Relaxed structures from a DFT study of the gas-phase reaction WCl5 + Si(NH2)4 → W(NHSi(NH2)3)Cl4 + HCl; second reactant: a molecular model of an amino group, surface modeled: silicon nitride

They can include metastable forms and fragments. Learned potentials proposed many of the starting structures.

A free molecule (4 Cl, 7 H, 4 N, 1 Si and 1 W atoms, doublet), relaxed in ωB97X-D3(BJ):
17
pbc="F F F"
W 0.593 -0.144 1.846
Cl 2.35 1.406 1.737
Cl -0.42 1.311 3.33
Cl -1.352 -1.475 2.093
Cl 1.871 -1.644 2.97
N 0.932 -0.854 0.083
H 1.507 -1.67 -0.072
Si -0.162 -0.063 -0.977
N -1.599 -0.825 -1.44
H -2.186 -1.236 -0.727
H -1.651 -1.335 -2.309
N 0.62 0.562 -2.335
H 0.134 0.949 -3.127
H 1.599 0.799 -2.316
N -0.559 1.068 0.346
H -1.535 1.157 0.607
H -0.144 1.993 0.29

The reactants' complex (5 Cl, 8 H, 4 N, 1 Si and 1 W atoms, doublet), relaxed in ωB97X-D3(BJ):
19
pbc="F F F"
W -2.074 1.12 0.492
Cl -1.609 2.167 -1.482
Cl -1.599 3.061 1.661
Cl -1.908 -0.097 2.416
Cl -4.297 1.536 0.555
Cl -2.437 -0.865 -0.685
N 0.697 -0.381 -1.932
H -0.245 -0.223 -2.258
H 1.232 -0.915 -2.6
Si 1.001 -0.601 -0.273
N 0.157 0.813 0.483
H 0.42 0.852 1.465
H 0.525 1.664 0.062
N 0.496 -1.904 0.697
H -0.485 -2.044 0.888
H 0.985 -2.784 0.624
N 2.692 -0.539 -0.107
H 3.28 -0.009 -0.729
H 3.169 -0.851 0.723

An intermediate (5 Cl, 8 H, 4 N, 1 Si and 1 W atoms, doublet), relaxed in ωB97X-D3(BJ):
19
pbc="F F F"
W 1.748 0.258 1.116
Cl 3.314 1.741 0.438
Cl 1.103 1.647 2.763
Cl 2.359 -1.306 2.632
Cl -1.897 1.68 1.488
Cl 2.558 -1.193 -0.549
N -0.239 -1.337 -1.846
H -0.812 -1.498 -2.657
H 0.687 -1.72 -1.918
Si -0.732 -0.246 -0.657
N 0.415 1.134 -0.412
H -0.148 1.852 0.084
H 0.873 1.523 -1.23
N -2.332 0.097 -0.996
H -2.874 -0.439 -1.654
H -2.847 0.711 -0.378
N -0.188 -0.799 0.979
H -0.821 -0.308 1.64
H -0.166 -1.798 1.161

An intermediate (5 Cl, 8 H, 4 N, 1 Si and 1 W atoms, doublet), relaxed in ωB97X-V:
19
pbc="F F F"
W 1.747 0.257 1.11
Cl 3.31 1.753 0.43
Cl 1.106 1.636 2.774
Cl 2.364 -1.32 2.62
Cl -1.92 1.725 1.505
Cl 2.571 -1.194 -0.566
N -0.231 -1.369 -1.863
H -0.794 -1.504 -2.688
H 0.69 -1.769 -1.929
Si -0.712 -0.269 -0.681
N 0.407 1.129 -0.402
H -0.188 1.815 0.119
H 0.848 1.567 -1.207
N -2.309 0.105 -1.005
H -2.884 -0.448 -1.621
H -2.8 0.732 -0.374
N -0.188 -0.792 0.974
H -0.827 -0.27 1.613
H -0.189 -1.785 1.192
